Relaxed crystal structures

MnCo3Ga4 (P4/mmm), relaxed in r2SCAN:
{"group": "P4/mmm", "cell": {"a": 4.023, "c": 6.037}, "sites": [["Mn", "1a", 0, 0, 0], ["Co", "1b", 0, 0, 0.5], ["Co", "1c", 0.5, 0.5, 0], ["Co", "1d", 0.5, 0.5, 0.5], ["Ga", "4i", 0, 0.5, 0.2634]]}
